Relaxed structures from a DFT study of the coincidence interface of RuAl(110) with Ti(0001)

They can include metastable forms and reference structures, such as a clean host or a free molecule. Learned potentials proposed many of the starting structures, and made any amorphous part.

A slab (Al60Ru60Ti72, net moment 22.1 μB), relaxed in r2SCAN with the first 38 atoms held:
192
Lattice="8.9482 4.2182 0 -2.9827 12.6547 0 0 0 33.3606" pbc="T T F"
Ti -0.05 1.439 13.708
Ti 4.975 8.47 13.747
Ti 6.72 10.925 13.707
Ti 3.974 11.203 13.743
Ti 2.778 13.701 13.674
Ti -0.126 13.909 13.664
Ti 6.041 5.853 13.79
Ti 3.259 6.085 13.83
Ti 0.498 6.358 13.801
Ti 7.728 8.187 13.752
Ti 2.273 8.807 13.828
Ti -0.477 9.043 13.829
Ti 5.659 13.474 13.755
Ti 1.592 3.727 13.891
Ti 1.17 11.446 13.895
Ti 4.458 3.516 13.96
Ti -1.696 11.624 13.954
Ti 4.366 16.001 13.97
Ru 5.856 7.551 15.844
Ru -0.094 3.385 15.883
Ru -0.136 7.584 15.879
Ru 2.866 7.565 15.88
Ru 2.815 11.728 15.903
Ru 5.816 11.782 15.854
Ru 5.859 3.344 15.99
Ru 2.894 3.369 15.96
Ru -0.166 11.747 15.968
Ru 5.826 15.987 15.991
Al 1.38 1.241 16.129
Al 1.355 13.876 16.12
Al 4.407 5.44 16.218
Al 1.424 5.458 16.217
Al 7.379 5.45 16.176
Al -1.681 9.682 16.21
Al 1.304 9.677 16.228
Al 4.324 9.673 16.184
Al 7.343 9.679 16.172
Al 4.301 13.88 16.16
Ti 1.521 2.217 6.72
Ti 7.65 6.656 6.718
Ti 4.834 6.885 6.738
Ti 2.028 7.13 6.743
Ti -0.781 7.372 6.724
Ti 6.498 9.228 6.735
Ti 3.686 9.46 6.731
Ti 0.885 9.706 6.745
Ti -1.925 9.946 6.729
Ti 5.342 11.824 6.707
Ti 2.515 12.057 6.718
Ti -0.302 12.283 6.746
Ti 4.194 14.405 6.722
Ti 1.361 14.644 6.728
Ti 6.004 4.3 6.764
Ti 3.187 4.546 6.769
Ti 0.37 4.783 6.759
Ti 5.834 16.721 6.765
Ti 6.714 10.848 8.95
Ti 3.895 11.082 8.946
Ti 2.751 13.669 8.947
Ti 0.084 1.477 8.959
Ti 4.557 3.59 9.022
Ti 1.744 3.809 9.01
Ti 6.21 5.923 8.972
Ti 3.386 6.16 8.996
Ti 0.577 6.395 8.986
Ti 7.872 8.256 8.987
Ti 5.057 8.497 8.988
Ti 2.244 8.735 9.003
Ti -0.567 8.976 8.986
Ti 1.079 11.318 8.987
Ti -1.74 11.545 9.014
Ti 5.571 13.438 8.952
Ti -0.08 13.9 8.958
Ti 4.385 16.004 9.025
Ti 1.462 2.2 11.432
Ti 7.579 6.622 11.43
Ti -0.787 7.393 11.43
Ti 6.478 9.265 11.447
Ti 3.678 9.512 11.439
Ti 5.327 11.851 11.397
Ti 2.502 12.054 11.432
Ti 4.212 14.399 11.437
Ti 1.352 14.634 11.424
Ti 5.974 4.262 11.527
Ti 3.151 4.507 11.53
Ti 0.347 4.779 11.494
Ti 4.795 6.871 11.45
Ti 2.005 7.141 11.474
Ti 0.888 9.744 11.47
Ti -1.914 9.949 11.459
Ti -0.303 12.254 11.479
Ti 5.828 16.687 11.507
Ru -0.113 1.239 18.179
Al 1.373 3.342 18.173
Al 4.355 3.336 18.197
Ru -0.125 5.447 18.195
Ru 2.873 5.449 18.217
Ru 5.861 5.454 18.205
Al -1.633 7.554 18.16
Al 1.362 7.557 18.167
Al 4.356 7.56 18.158
Al 7.341 7.562 18.154
Ru -0.148 9.662 18.219
Ru 2.851 9.665 18.207
Ru 5.838 9.665 18.187
Al -1.627 11.776 18.199
Al 1.355 11.772 18.178
Al 4.332 11.77 18.157
Ru -0.127 13.884 18.162
Ru 2.841 13.874 18.172
Ru 5.813 13.876 18.198
Al 4.347 15.992 18.205
Al 1.37 1.229 20.3
Ru -0.124 3.339 20.286
Ru 2.856 3.337 20.294
Ru 5.838 3.336 20.299
Al 1.364 5.449 20.317
Al 4.358 5.449 20.322
Al 7.341 5.448 20.313
Ru -0.133 7.554 20.283
Ru 2.858 7.555 20.283
Ru 5.844 7.558 20.28
Al -1.633 9.661 20.321
Al 1.36 9.661 20.321
Al 4.348 9.662 20.315
Al 7.329 9.666 20.312
Ru -0.129 11.772 20.296
Ru 2.851 11.771 20.29
Ru 5.83 11.771 20.283
Al 1.359 13.882 20.299
Al 4.334 13.88 20.309
Ru 5.837 15.992 20.299
Ru -0.124 1.229 22.418
Al 1.363 3.338 22.399
Al 4.346 3.338 22.402
Ru -0.128 5.447 22.421
Ru 2.856 5.448 22.422
Ru 5.842 5.448 22.421
Al -1.623 7.556 22.394
Al 1.363 7.556 22.393
Al 4.35 7.556 22.394
Al 7.331 7.556 22.396
Ru -0.13 9.662 22.423
Ru 2.855 9.663 22.422
Ru 5.838 9.665 22.421
Al -1.62 11.773 22.403
Al 1.363 11.772 22.4
Al 4.345 11.773 22.398
Ru -0.128 13.883 22.416
Ru 2.851 13.882 22.418
Ru 5.833 13.881 22.421
Al 4.346 15.992 22.404
Al 1.364 1.229 24.519
Ru -0.127 3.339 24.502
Ru 2.855 3.339 24.503
Ru 5.837 3.338 24.504
Al 1.364 5.448 24.521
Al 4.348 5.448 24.521
Al 7.331 5.447 24.52
Ru -0.129 7.555 24.499
Ru 2.855 7.556 24.498
Ru 5.839 7.557 24.5
Al -1.622 9.664 24.521
Al 1.362 9.663 24.522
Al 4.347 9.664 24.522
Al 7.329 9.665 24.521
Ru -0.129 11.773 24.503
Ru 2.854 11.772 24.502
Ru 5.836 11.772 24.501
Al 1.363 13.883 24.519
Al 4.344 13.882 24.52
Ru 5.837 15.992 24.504
Ru -0.127 1.228 26.614
Al 1.364 3.337 26.59
Al 4.346 3.337 26.591
Ru -0.128 5.447 26.615
Ru 2.855 5.447 26.614
Ru 5.838 5.446 26.615
Al -1.62 7.555 26.588
Al 1.363 7.555 26.587
Al 4.347 7.555 26.587
Al 7.33 7.555 26.589
Ru -0.129 9.663 26.615
Ru 2.855 9.663 26.615
Ru 5.838 9.664 26.615
Al -1.619 11.772 26.592
Al 1.363 11.772 26.591
Al 4.345 11.773 26.589
Ru -0.128 13.882 26.613
Ru 2.853 13.881 26.613
Ru 5.836 13.882 26.615
Al 4.346 15.991 26.592

A slab (Al60Ru60Ti72), relaxed in r2SCAN with the first 38 atoms held:
192
Lattice="8.9482 4.2182 0 -2.9827 12.6547 0 0 0 33.3109" pbc="T T F"
Ti 2.778 13.701 15.931
Ti -0.126 13.909 15.921
Ti -0.05 1.439 15.965
Ti 6.041 5.853 16.047
Ti 7.728 8.187 16.009
Ti 4.975 8.47 16.004
Ti 6.72 10.925 15.964
Ti 3.974 11.203 16
Ti 5.659 13.474 16.012
Ti 1.592 3.727 16.148
Ti 3.259 6.085 16.087
Ti 0.498 6.358 16.058
Ti 2.273 8.807 16.085
Ti -0.477 9.043 16.086
Ti 4.458 3.516 16.217
Ti 1.17 11.446 16.152
Ti -1.696 11.624 16.211
Ti 4.366 16.001 16.227
Ru -0.094 3.385 18.14
Ru -0.136 7.584 18.136
Ru 2.866 7.565 18.137
Ru 5.856 7.551 18.101
Ru 5.816 11.782 18.111
Ru 5.859 3.344 18.247
Ru 2.894 3.369 18.217
Ru -0.166 11.747 18.225
Ru 2.815 11.728 18.16
Ru 5.826 15.987 18.247
Al 1.38 1.241 18.386
Al 7.379 5.45 18.433
Al 4.324 9.673 18.441
Al 7.343 9.679 18.429
Al 1.355 13.876 18.377
Al 4.301 13.88 18.417
Al 4.407 5.44 18.475
Al 1.424 5.458 18.474
Al -1.681 9.682 18.467
Al 1.304 9.677 18.485
Al 1.485 4.263 6.4
Al 7.584 8.51 6.423
Al -1.443 12.827 6.413
Al 1.413 12.78 6.442
Al 4.629 4.296 6.522
Al 7.387 4.349 6.509
Al 4.5 8.473 6.499
Al 4.506 12.791 6.498
Ru 0.019 2.184 6.716
Ru 3.02 2.264 6.702
Al -1.569 8.543 6.663
Al 1.63 8.504 6.659
Ru 3.03 14.801 6.821
Ru 5.989 6.49 6.858
Ru 5.96 10.589 6.894
Ru 3.036 10.673 6.904
Ru 2.963 6.278 7.045
Ru 0.009 6.429 6.991
Ru 0.048 10.638 6.984
Ru 6.043 15.014 7.054
Ti 1.515 2.239 8.637
Ti 7.615 6.614 8.738
Ti 1.388 14.696 8.691
Ti 6.384 9.217 8.848
Ti 3.094 4.595 8.912
Ti 0.271 4.829 8.862
Ti 3.591 9.492 8.887
Ti 5.39 11.806 8.915
Ti 2.571 12.093 8.891
Ti -0.243 12.289 8.879
Ti 4.188 14.437 8.914
Ti 5.925 16.725 8.914
Ti 4.815 6.809 8.964
Ti 0.837 9.746 9.011
Ti 6.041 4.324 9.066
Ti 2.011 7.093 9.125
Ti -0.787 7.332 9.059
Ti -1.94 9.952 9.081
Ti -0.106 13.933 11.144
Ti 0.077 1.498 11.173
Ti 4.522 3.577 11.246
Ti 1.701 3.813 11.221
Ti 7.834 8.255 11.209
Ti 2.691 13.709 11.189
Ti 6.234 5.949 11.272
Ti 5.013 8.489 11.258
Ti -0.566 8.938 11.345
Ti 6.681 10.816 11.29
Ti 3.869 11.087 11.25
Ti 1.058 11.342 11.293
Ti -1.721 11.587 11.347
Ti 5.515 13.408 11.267
Ti 4.436 16.01 11.315
Ti 3.417 6.121 11.358
Ti 0.569 6.342 11.373
Ti 2.234 8.735 11.356
Ti 1.471 2.179 13.636
Ti 1.339 14.625 13.646
Ti 0.349 4.756 13.744
Ti 7.607 6.62 13.664
Ti 4.807 6.876 13.72
Ti -0.78 7.385 13.717
Ti 6.489 9.242 13.687
Ti 3.695 9.514 13.688
Ti 0.891 9.756 13.734
Ti -1.921 9.959 13.727
Ti 5.336 11.848 13.666
Ti 2.516 12.061 13.689
Ti -0.291 12.27 13.738
Ti 4.203 14.403 13.695
Ti 5.961 4.254 13.788
Ti 3.147 4.495 13.776
Ti 2.014 7.14 13.766
Ti 5.822 16.7 13.765
Ru -0.112 1.24 20.438
Al 1.372 3.344 20.432
Al -1.634 7.555 20.419
Al 1.362 7.558 20.425
Al 4.356 7.561 20.415
Al 7.342 7.564 20.412
Ru 5.838 9.666 20.444
Al 1.355 11.772 20.436
Al 4.332 11.77 20.415
Ru -0.127 13.885 20.421
Ru 2.84 13.875 20.431
Al 4.355 3.337 20.456
Ru -0.125 5.45 20.453
Ru 2.874 5.451 20.475
Ru 5.862 5.455 20.463
Ru -0.15 9.664 20.477
Ru 2.85 9.665 20.465
Al -1.627 11.777 20.459
Ru 5.812 13.877 20.456
Al 4.347 15.993 20.464
Ru -0.124 3.34 22.546
Ru -0.133 7.555 22.544
Ru 2.858 7.557 22.544
Ru 5.844 7.56 22.541
Ru 2.851 11.772 22.55
Ru 5.83 11.772 22.544
Al 1.37 1.23 22.56
Ru 2.856 3.339 22.554
Ru 5.839 3.337 22.559
Al 7.342 5.45 22.571
Al 1.365 5.451 22.574
Al 4.358 5.451 22.579
Al -1.634 9.662 22.579
Al 1.359 9.661 22.579
Al 4.347 9.664 22.571
Al 7.329 9.667 22.568
Ru -0.129 11.773 22.556
Al 1.359 13.883 22.559
Al 4.333 13.881 22.568
Ru 5.837 15.992 22.559
Al -1.623 7.557 24.649
Al 1.363 7.557 24.647
Al 4.35 7.557 24.648
Al 7.331 7.557 24.65
Ru -0.124 1.231 24.661
Al 1.363 3.34 24.653
Al 4.346 3.339 24.658
Ru -0.128 5.449 24.662
Ru 2.857 5.449 24.663
Ru 5.842 5.45 24.663
Ru -0.131 9.664 24.665
Ru 2.855 9.665 24.664
Ru 5.838 9.666 24.661
Al -1.62 11.775 24.659
Al 1.363 11.774 24.656
Al 4.344 11.775 24.653
Ru -0.128 13.884 24.66
Ru 2.851 13.883 24.661
Ru 5.832 13.883 24.664
Al 4.346 15.993 24.661
Al 1.364 1.23 26.744
Al 4.348 5.449 26.743
Al 7.332 5.448 26.743
Al 1.364 5.45 26.743
Al -1.622 9.666 26.746
Al 1.362 9.666 26.745
Al 4.347 9.666 26.744
Al 7.329 9.667 26.743
Al 1.362 13.884 26.744
Al 4.343 13.884 26.745
Ru -0.127 3.341 26.758
Ru 2.854 3.34 26.759
Ru 5.837 3.339 26.762
Ru -0.129 7.558 26.755
Ru 2.856 7.558 26.754
Ru 5.839 7.558 26.756
Ru -0.128 11.775 26.761
Ru 2.854 11.774 26.759
Ru 5.836 11.775 26.758
Ru 5.837 15.993 26.763
